Relaxed structures from a DFT study of an adlayer of atomic N on Al-terminated Al3Ta(110)

They can include metastable forms and reference structures, such as a clean host or a free molecule. Learned potentials proposed many of the starting structures, and made any amorphous part.

A slab (Al66N16Ta18), relaxed in rev-vdW-DF2 with the first 48 atoms held:
100
Lattice="10.8783 0 0 -2.7196 12.8247 0 0 0 22.5" pbc="T T F"
Al 1.36 2.138 6
Al 4.079 2.138 6
Al 6.799 2.138 6
Al 9.518 2.138 6
Al -1.36 6.412 6
Al 1.36 6.412 6
Al 4.079 6.412 6
Al 6.799 6.412 6
Al -1.36 10.687 6
Al 1.36 10.687 6
Al 4.079 10.687 6
Al 6.799 10.687 6
Al 0 0 7.36
Ta 2.72 0 7.36
Al 5.439 0 7.36
Ta 8.159 0 7.36
Ta 0 4.275 7.36
Al 2.72 4.275 7.36
Ta 5.439 4.275 7.36
Al 8.159 4.275 7.36
Al 0 8.55 7.36
Ta 2.72 8.55 7.36
Al 5.439 8.55 7.36
Ta 8.159 8.55 7.36
Al 1.36 2.138 8.72
Al 4.079 2.138 8.72
Al 6.799 2.138 8.72
Al 9.518 2.138 8.72
Al -1.36 6.412 8.72
Al 1.36 6.412 8.72
Al 4.079 6.412 8.72
Al 6.799 6.412 8.72
Al -1.36 10.687 8.72
Al 1.36 10.687 8.72
Al 4.079 10.687 8.72
Al 6.799 10.687 8.72
Ta 0 0 10.079
Al 2.72 0 10.079
Ta 5.439 0 10.079
Al 8.159 0 10.079
Al 0 4.275 10.079
Ta 2.72 4.275 10.079
Al 5.439 4.275 10.079
Ta 8.159 4.275 10.079
Ta 0 8.55 10.079
Al 2.72 8.55 10.079
Ta 5.439 8.55 10.079
Al 8.159 8.55 10.079
Al 1.489 2.168 11.3
Al 9.46 2.166 11.341
Al 6.779 2.151 11.4
Al 4.034 6.33 11.42
Al 9.465 6.439 11.38
Al 6.83 6.464 11.42
Al 6.912 10.639 11.364
Al 4.104 2.18 11.461
Al 1.262 6.36 11.463
Al 1.435 10.711 11.493
Al -1.333 10.755 11.527
Al 4.127 10.646 11.603
Al 7.783 4.302 12.662
Al 5.573 8.464 12.669
Ta 8.246 8.568 12.731
Al 5.519 0.119 12.873
Ta 2.877 0.24 12.938
Al 0.231 0.561 12.947
Ta 2.672 8.294 12.853
Ta 8.211 0.293 13.006
Ta -0.371 4.36 13.02
Al 0.028 9.45 13.342
N 5.2 11.099 13.359
N -0.017 2.447 13.844
Al 3.157 5.421 13.898
Al 1.839 2.935 13.977
Al 0.465 6.846 14.103
Al 6.981 10.76 14.061
Al 6.702 2.655 14.231
N -1.187 7.884 14.216
N 4.643 8.441 14.243
N 7.336 12.565 14.244
Al 8.734 6.161 14.332
Al 3.989 10.198 14.372
N 1.928 12.568 14.513
N 2.565 1.403 14.61
N 8.001 1.454 14.614
N 2.225 6.999 14.571
N -0.49 5.333 14.664
Al 9.776 1.435 14.989
Al 4.292 1.501 15.138
N 7.072 6.112 15.147
N 7.388 9.257 15.128
N -0.215 10.321 15.072
Al 6.154 7.778 15.298
Al 1.467 10.91 15.27
N 5.304 3.046 15.415
Al -1.654 9.299 15.353
Ta 5.476 5.121 15.592
Al 3.393 7.943 15.658
N 2.839 9.791 15.726
N 4.707 6.752 16.315

A slab (Al66N16Ta18), relaxed in rev-vdW-DF2 with the first 48 atoms held:
100
Lattice="10.8783 0 0 -2.7196 12.8247 0 0 0 22.5" pbc="T T F"
Al 1.36 2.138 6
Al 4.079 2.138 6
Al 6.799 2.138 6
Al 9.518 2.138 6
Al -1.36 6.412 6
Al 1.36 6.412 6
Al 4.079 6.412 6
Al 6.799 6.412 6
Al -1.36 10.687 6
Al 1.36 10.687 6
Al 4.079 10.687 6
Al 6.799 10.687 6
Al 0 0 7.36
Ta 2.72 0 7.36
Al 5.439 0 7.36
Ta 8.159 0 7.36
Ta 0 4.275 7.36
Al 2.72 4.275 7.36
Ta 5.439 4.275 7.36
Al 8.159 4.275 7.36
Al 0 8.55 7.36
Ta 2.72 8.55 7.36
Al 5.439 8.55 7.36
Ta 8.159 8.55 7.36
Al 1.36 2.138 8.72
Al 4.079 2.138 8.72
Al 6.799 2.138 8.72
Al 9.518 2.138 8.72
Al -1.36 6.412 8.72
Al 1.36 6.412 8.72
Al 4.079 6.412 8.72
Al 6.799 6.412 8.72
Al -1.36 10.687 8.72
Al 1.36 10.687 8.72
Al 4.079 10.687 8.72
Al 6.799 10.687 8.72
Ta 0 0 10.079
Al 2.72 0 10.079
Ta 5.439 0 10.079
Al 8.159 0 10.079
Al 0 4.275 10.079
Ta 2.72 4.275 10.079
Al 5.439 4.275 10.079
Ta 8.159 4.275 10.079
Ta 0 8.55 10.079
Al 2.72 8.55 10.079
Ta 5.439 8.55 10.079
Al 8.159 8.55 10.079
Al 1.453 10.714 11.321
Al 6.892 10.714 11.321
Al 1.321 6.391 11.406
Al 6.76 6.391 11.406
Al -1.262 10.684 11.366
Al 4.177 10.684 11.366
Al 1.304 2.081 11.49
Al 6.743 2.081 11.49
Al 4.013 2.156 11.51
Al 9.452 2.156 11.51
Al 4.036 6.333 11.465
Al 9.475 6.333 11.465
Al -2.535 12.46 12.65
Al 2.905 12.46 12.65
Ta 2.843 -0.001 12.905
Ta 8.282 -0.001 12.905
Al 2.109 4.214 12.867
Al 7.548 4.214 12.867
Ta 2.774 8.363 12.858
Ta 8.213 8.363 12.858
N 2.82 10.457 12.892
N 8.259 10.457 12.892
Al 0.163 9.143 12.974
Al 5.602 9.144 12.975
Ta -0.674 4.131 13.931
Ta 4.765 4.132 13.931
Al 0.462 6.741 14.048
Al 5.901 6.741 14.048
N 0.217 10.773 14.041
N 5.656 10.774 14.041
N 4.796 0.079 14.263
N 10.235 0.079 14.263
Al 0.761 1.588 14.258
Al 6.2 1.588 14.258
N -0.903 8.281 14.285
N 4.536 8.281 14.285
N 1.988 7.521 14.585
N 7.427 7.521 14.585
Al 1.948 11.034 14.636
Al 7.388 11.034 14.636
N 2.198 0.738 14.834
N 7.637 0.738 14.834
Al 3.796 1.363 15.14
Al 9.236 1.363 15.14
N -0.655 5.626 15.109
N 4.784 5.626 15.109
Al -1.156 10.073 15.074
Al 4.283 10.074 15.074
N -0.445 2.714 15.179
N 4.994 2.715 15.179
Al 3.57 6.967 15.185
Al 9.009 6.966 15.184

A slab (Al66N16Ta18), relaxed in rev-vdW-DF2 with the first 48 atoms held:
100
Lattice="10.8783 0 0 -2.7196 12.8247 0 0 0 22.5" pbc="T T F"
Al 1.36 2.138 6
Al 4.079 2.138 6
Al 6.799 2.138 6
Al 9.518 2.138 6
Al -1.36 6.412 6
Al 1.36 6.412 6
Al 4.079 6.412 6
Al 6.799 6.412 6
Al -1.36 10.687 6
Al 1.36 10.687 6
Al 4.079 10.687 6
Al 6.799 10.687 6
Al 0 0 7.36
Ta 2.72 0 7.36
Al 5.439 0 7.36
Ta 8.159 0 7.36
Ta 0 4.275 7.36
Al 2.72 4.275 7.36
Ta 5.439 4.275 7.36
Al 8.159 4.275 7.36
Al 0 8.55 7.36
Ta 2.72 8.55 7.36
Al 5.439 8.55 7.36
Ta 8.159 8.55 7.36
Al 1.36 2.138 8.72
Al 4.079 2.138 8.72
Al 6.799 2.138 8.72
Al 9.518 2.138 8.72
Al -1.36 6.412 8.72
Al 1.36 6.412 8.72
Al 4.079 6.412 8.72
Al 6.799 6.412 8.72
Al -1.36 10.687 8.72
Al 1.36 10.687 8.72
Al 4.079 10.687 8.72
Al 6.799 10.687 8.72
Ta 0 0 10.079
Al 2.72 0 10.079
Ta 5.439 0 10.079
Al 8.159 0 10.079
Al 0 4.275 10.079
Ta 2.72 4.275 10.079
Al 5.439 4.275 10.079
Ta 8.159 4.275 10.079
Ta 0 8.55 10.079
Al 2.72 8.55 10.079
Ta 5.439 8.55 10.079
Al 8.159 8.55 10.079
Al -1.3 6.332 11.373
Al 4.139 6.332 11.373
Al -1.414 10.71 11.395
Al 1.432 10.732 11.381
Al 4.025 10.71 11.395
Al 6.872 10.732 11.38
Al 1.381 2.177 11.506
Al 6.82 2.177 11.506
Al 1.389 6.399 11.498
Al 6.828 6.398 11.5
Al 4.076 2.221 11.566
Al 9.516 2.223 11.567
Ta 2.659 8.488 12.642
Ta 8.097 8.489 12.642
Al 0.112 0.031 12.785
Al 5.551 0.03 12.785
Al -0.054 9.031 12.757
Al 5.385 9.03 12.756
Al 2.521 4.454 12.927
Al 7.964 4.452 12.925
Ta 2.784 0.016 13.035
Ta 8.223 0.016 13.035
N 2.089 6.548 13.569
N 7.527 6.55 13.566
N -0.37 10.804 13.902
N 5.069 10.805 13.901
Ta -0.31 4.079 14.066
Ta 5.129 4.079 14.06
Al 3.882 6.43 14.123
Al 9.32 6.429 14.122
Al 1.629 2.277 14.278
Al 7.069 2.278 14.277
N -0.792 8.112 14.254
N 4.647 8.113 14.256
Al 1.4 10.634 14.305
Al 6.84 10.634 14.303
N 2.162 12.273 14.42
N 7.6 12.274 14.419
N 2.645 0.938 14.848
N 8.083 0.938 14.848
Al 0.908 7.327 14.788
Al 6.348 7.327 14.787
Al -1.609 9.698 14.755
Al 3.83 9.699 14.754
N 2.052 9.016 14.913
N 7.492 9.016 14.914
N -0.103 5.653 15.097
N 5.338 5.652 15.093
Al 4.399 1.025 15.178
Al 9.837 1.024 15.179
N -0.041 2.535 15.177
N 5.399 2.536 15.173

A slab (Al66N16Ta18), relaxed in rev-vdW-DF2 with the first 48 atoms held:
100
Lattice="10.8783 0 0 -2.7196 12.8247 0 0 0 22.5" pbc="T T F"
Al 1.36 2.138 6
Al 4.079 2.138 6
Al 6.799 2.138 6
Al 9.518 2.138 6
Al -1.36 6.412 6
Al 1.36 6.412 6
Al 4.079 6.412 6
Al 6.799 6.412 6
Al -1.36 10.687 6
Al 1.36 10.687 6
Al 4.079 10.687 6
Al 6.799 10.687 6
Al 0 0 7.36
Ta 2.72 0 7.36
Al 5.439 0 7.36
Ta 8.159 0 7.36
Ta 0 4.275 7.36
Al 2.72 4.275 7.36
Ta 5.439 4.275 7.36
Al 8.159 4.275 7.36
Al 0 8.55 7.36
Ta 2.72 8.55 7.36
Al 5.439 8.55 7.36
Ta 8.159 8.55 7.36
Al 1.36 2.138 8.72
Al 4.079 2.138 8.72
Al 6.799 2.138 8.72
Al 9.518 2.138 8.72
Al -1.36 6.412 8.72
Al 1.36 6.412 8.72
Al 4.079 6.412 8.72
Al 6.799 6.412 8.72
Al -1.36 10.687 8.72
Al 1.36 10.687 8.72
Al 4.079 10.687 8.72
Al 6.799 10.687 8.72
Ta 0 0 10.079
Al 2.72 0 10.079
Ta 5.439 0 10.079
Al 8.159 0 10.079
Al 0 4.275 10.079
Ta 2.72 4.275 10.079
Al 5.439 4.275 10.079
Ta 8.159 4.275 10.079
Ta 0 8.55 10.079
Al 2.72 8.55 10.079
Ta 5.439 8.55 10.079
Al 8.159 8.55 10.079
Al 1.437 2.159 11.407
Al 4.133 2.152 11.427
Al 9.577 2.171 11.437
Al -1.289 6.389 11.444
Al 4.117 6.38 11.393
Al -1.442 10.716 11.415
Al 1.44 10.702 11.351
Al 6.847 10.703 11.431
Al 6.898 2.23 11.451
Al 6.827 6.323 11.545
Al 4.018 10.737 11.504
Al 1.404 6.335 11.684
Ta 8.07 8.434 12.624
Al 5.588 0.203 12.706
Ta 2.591 8.579 12.748
Al 3.045 4.188 12.796
Al 5.378 8.993 12.763
Al -0.136 9.072 12.802
Al -2.61 12.812 12.839
Ta 8.293 0.193 12.91
Al 8.458 4.309 12.867
N 5.468 10.96 12.925
Ta 2.768 0.198 13.035
N -0.364 10.957 13.656
N 7.306 6.415 13.81
N 1.805 6.566 13.809
Al 1.54 2.397 14.103
Ta 5.678 4.628 14.136
Al 7.185 2.372 14.227
Ta 0.18 4.707 14.187
N 4.388 8.167 14.172
Al 1.432 10.773 14.213
Al 3.621 6.428 14.286
N -1.12 8.419 14.324
N 2.09 12.5 14.297
Al 9.086 6.633 14.38
Al -2.053 10.281 14.37
N 7.068 9.181 14.561
N 7.679 12.017 14.622
N 8.233 0.97 14.734
N 2.695 1.216 14.773
Al 6.129 7.49 14.818
Al 6.13 10.821 14.782
N -0.066 2.856 14.929
Al 0.671 7.657 14.917
Al 10.037 1.135 14.957
Al 4.467 1.368 14.986
N 5.552 2.832 14.984
N 1.889 9.161 15.06
Al 3.731 9.599 15.236
N 5.097 5.921 15.384
N -0.339 6.04 15.424

A slab (Al66N17Ta18), relaxed in rev-vdW-DF2 with the first 48 atoms held:
101
Lattice="10.8783 0 0 -2.7196 12.8247 0 0 0 22.5" pbc="T T F"
Al 1.36 2.138 6
Al 4.079 2.138 6
Al 6.799 2.138 6
Al 9.518 2.138 6
Al -1.36 6.412 6
Al 1.36 6.412 6
Al 4.079 6.412 6
Al 6.799 6.412 6
Al -1.36 10.687 6
Al 1.36 10.687 6
Al 4.079 10.687 6
Al 6.799 10.687 6
Al 0 0 7.36
Ta 2.72 0 7.36
Al 5.439 0 7.36
Ta 8.159 0 7.36
Ta 0 4.275 7.36
Al 2.72 4.275 7.36
Ta 5.439 4.275 7.36
Al 8.159 4.275 7.36
Al 0 8.55 7.36
Ta 2.72 8.55 7.36
Al 5.439 8.55 7.36
Ta 8.159 8.55 7.36
Al 1.36 2.138 8.72
Al 4.079 2.138 8.72
Al 6.799 2.138 8.72
Al 9.518 2.138 8.72
Al -1.36 6.412 8.72
Al 1.36 6.412 8.72
Al 4.079 6.412 8.72
Al 6.799 6.412 8.72
Al -1.36 10.687 8.72
Al 1.36 10.687 8.72
Al 4.079 10.687 8.72
Al 6.799 10.687 8.72
Ta 0 0 10.079
Al 2.72 0 10.079
Ta 5.439 0 10.079
Al 8.159 0 10.079
Al 0 4.275 10.079
Ta 2.72 4.275 10.079
Al 5.439 4.275 10.079
Ta 8.159 4.275 10.079
Ta 0 8.55 10.079
Al 2.72 8.55 10.079
Ta 5.439 8.55 10.079
Al 8.159 8.55 10.079
Al 9.469 6.43 11.329
Al 6.729 6.454 11.295
Al -1.36 10.65 11.305
Al 4.168 2.142 11.354
Al 1.365 6.444 11.416
Al 4.035 6.448 11.43
Al 1.365 10.562 11.397
Al 4.032 10.65 11.408
Al 6.767 10.714 11.377
Al 6.821 2.142 11.539
Al 1.4 2.215 11.486
Al 9.525 2.181 11.507
Al 2.903 4.257 12.695
Ta -0.016 12.45 12.847
Al 2.589 12.58 12.769
Ta 5.468 12.637 12.875
Al 0.121 0.388 12.962
Ta -0.307 4.605 13.041
Ta 2.606 8.289 13.132
Ta 8.093 8.358 13.104
Al 5.324 9.036 13.101
N 1.701 1.494 13.438
Al -0.145 7.461 13.399
Ta 5.359 3.707 13.577
Al 7.37 5.684 13.606
Al 8.177 2.814 13.794
Al -0.708 10.052 13.75
Al 3.573 1.783 13.864
N 1.665 4.25 14.08
N 8.818 4.528 14.058
Al 4.612 6.647 14.091
N 0.797 8.941 14.065
N 3.763 12.625 14.198
N 5.487 10.488 14.296
N 8.496 9.812 14.392
N 7.14 12.77 14.366
N 5.778 5.321 14.531
N 0.134 11.565 14.516
N 8.085 7.115 14.56
Al 7.173 10.964 14.586
N -0.058 6.162 14.731
N 2.961 7.101 14.729
Al 1.033 2.661 14.75
Al 1.685 5.872 14.918
N 4.923 2.394 14.952
Al 3.936 10.975 15.057
Al 6.384 1.333 15.182
Al 1.357 10.313 15.228
Al 9.181 5.866 15.38
N 7.995 2.008 15.453
Al 9.657 1.347 15.637
N 0.134 2.313 16.186
N 2.764 10.441 16.225

A slab (Al66N17Ta18), relaxed in rev-vdW-DF2 with the first 48 atoms held:
101
Lattice="10.8783 0 0 -2.7196 12.8247 0 0 0 22.5" pbc="T T F"
Al 1.36 2.138 6
Al 4.079 2.138 6
Al 6.799 2.138 6
Al 9.518 2.138 6
Al -1.36 6.412 6
Al 1.36 6.412 6
Al 4.079 6.412 6
Al 6.799 6.412 6
Al -1.36 10.687 6
Al 1.36 10.687 6
Al 4.079 10.687 6
Al 6.799 10.687 6
Al 0 0 7.36
Ta 2.72 0 7.36
Al 5.439 0 7.36
Ta 8.159 0 7.36
Ta 0 4.275 7.36
Al 2.72 4.275 7.36
Ta 5.439 4.275 7.36
Al 8.159 4.275 7.36
Al 0 8.55 7.36
Ta 2.72 8.55 7.36
Al 5.439 8.55 7.36
Ta 8.159 8.55 7.36
Al 1.36 2.138 8.72
Al 4.079 2.138 8.72
Al 6.799 2.138 8.72
Al 9.518 2.138 8.72
Al -1.36 6.412 8.72
Al 1.36 6.412 8.72
Al 4.079 6.412 8.72
Al 6.799 6.412 8.72
Al -1.36 10.687 8.72
Al 1.36 10.687 8.72
Al 4.079 10.687 8.72
Al 6.799 10.687 8.72
Ta 0 0 10.079
Al 2.72 0 10.079
Ta 5.439 0 10.079
Al 8.159 0 10.079
Al 0 4.275 10.079
Ta 2.72 4.275 10.079
Al 5.439 4.275 10.079
Ta 8.159 4.275 10.079
Ta 0 8.55 10.079
Al 2.72 8.55 10.079
Ta 5.439 8.55 10.079
Al 8.159 8.55 10.079
Al 9.52 6.379 11.253
Al 4.071 10.768 11.28
Al 4.167 2.218 11.373
Al 6.813 6.322 11.412
Al 4.128 6.392 11.449
Al 1.384 6.483 11.404
Al 1.358 10.545 11.443
Al -1.344 10.577 11.407
Al 6.792 10.714 11.413
Al 1.39 2.21 11.497
Al 9.512 2.197 11.471
Al 6.804 2.195 11.579
Ta -0.135 4.484 12.732
Al 2.808 4.399 12.833
Ta 8.041 8.628 12.826
Al 2.56 12.742 12.77
Ta 5.384 12.672 12.809
Al 0.01 0.42 12.95
Ta -0.09 12.434 12.889
Al 4.509 9.087 13.166
N 7.268 6.798 13.3
Al -0.169 7.599 13.268
N 1.661 1.483 13.44
Al 8.299 3.066 13.749
Ta 5.293 3.824 13.758
Al 8.631 5.658 13.805
Al 5.51 6.66 13.761
Al 3.542 1.818 13.854
N 5.28 10.54 14.095
N 1.478 4.268 14.18
Al -1.003 9.938 14.293
N 3.71 12.763 14.285
N 0.592 8.93 14.404
Al 1.379 10.757 14.401
Al 7.003 10.893 14.372
N 7.043 12.724 14.362
N -0.598 6.135 14.466
N 4.3 7.806 14.63
N 8.139 9.506 14.582
N -0.278 11.6 14.6
Al 0.961 2.606 14.765
N 4.861 2.412 15.005
N 5.343 5.28 15.043
Al 6.46 1.55 15.123
Ta 2.397 8.415 15.085
Al 3.998 11.19 15.14
Al 0.919 5.614 15.293
N 8.07 2.22 15.405
Al 9.63 1.335 15.617
Al 3.95 6.234 15.674
N 2.603 10.236 15.738
N 2.22 6.63 16.047
N 0.18 2.151 16.24

A slab (Al66N17Ta18), relaxed in rev-vdW-DF2 with the first 48 atoms held:
101
Lattice="10.8783 0 0 -2.7196 12.8247 0 0 0 22.5" pbc="T T F"
Al 1.36 2.138 6
Al 4.079 2.138 6
Al 6.799 2.138 6
Al 9.518 2.138 6
Al -1.36 6.412 6
Al 1.36 6.412 6
Al 4.079 6.412 6
Al 6.799 6.412 6
Al -1.36 10.687 6
Al 1.36 10.687 6
Al 4.079 10.687 6
Al 6.799 10.687 6
Al 0 0 7.36
Ta 2.72 0 7.36
Al 5.439 0 7.36
Ta 8.159 0 7.36
Ta 0 4.275 7.36
Al 2.72 4.275 7.36
Ta 5.439 4.275 7.36
Al 8.159 4.275 7.36
Al 0 8.55 7.36
Ta 2.72 8.55 7.36
Al 5.439 8.55 7.36
Ta 8.159 8.55 7.36
Al 1.36 2.138 8.72
Al 4.079 2.138 8.72
Al 6.799 2.138 8.72
Al 9.518 2.138 8.72
Al -1.36 6.412 8.72
Al 1.36 6.412 8.72
Al 4.079 6.412 8.72
Al 6.799 6.412 8.72
Al -1.36 10.687 8.72
Al 1.36 10.687 8.72
Al 4.079 10.687 8.72
Al 6.799 10.687 8.72
Ta 0 0 10.079
Al 2.72 0 10.079
Ta 5.439 0 10.079
Al 8.159 0 10.079
Al 0 4.275 10.079
Ta 2.72 4.275 10.079
Al 5.439 4.275 10.079
Ta 8.159 4.275 10.079
Ta 0 8.55 10.079
Al 2.72 8.55 10.079
Ta 5.439 8.55 10.079
Al 8.159 8.55 10.079
Al 9.466 6.412 11.335
Al 4.065 10.711 11.335
Al 6.788 10.739 11.347
Al 4.179 2.198 11.351
Al 1.379 6.429 11.385
Al 4.087 6.418 11.432
Al 1.359 10.564 11.444
Al 1.43 2.214 11.458
Al 9.506 2.153 11.45
Al 6.762 6.325 11.461
Al -1.356 10.613 11.502
Al 6.824 2.191 11.573
Ta -0.273 4.379 12.764
Al 2.788 4.4 12.836
Al 0.126 8.108 12.843
Ta 8.145 8.322 12.803
Al 2.673 12.668 12.781
Ta 5.52 12.667 12.798
Al 0.114 0.444 12.923
Al 5.261 8.937 12.909
Ta 0.036 12.526 12.906
N 8.642 10.214 13.236
N 1.713 1.552 13.426
Ta 5.369 3.888 13.644
Al 8.182 3.058 13.799
Al 3.614 1.893 13.855
N 9.09 4.654 13.874
N 5.718 10.453 14.018
N 1.332 4.336 14.099
N 4.5 7.767 14.195
Al 6.327 6.907 14.254
N 3.839 12.658 14.286
N 7.12 12.791 14.296
N 0.552 8.994 14.441
Al 1.432 10.719 14.414
N 8.013 7.58 14.641
Al 7.416 10.949 14.556
N -0.1 11.707 14.618
Al 3.952 6.002 14.745
Al 9.353 6.31 14.676
Ta 2.562 8.297 14.674
Al 1.027 2.643 14.797
N 5.001 2.446 14.925
N 5.672 5.324 14.91
Al -1.075 10.084 14.879
Al 4.228 10.979 14.864
Al 6.5 1.45 15.131
Al 0.874 5.782 15.237
N 8.09 2.16 15.405
N 2.826 10.066 15.469
Al 9.692 1.355 15.588
N 2.446 6.62 15.635
N 0.237 2.144 16.248
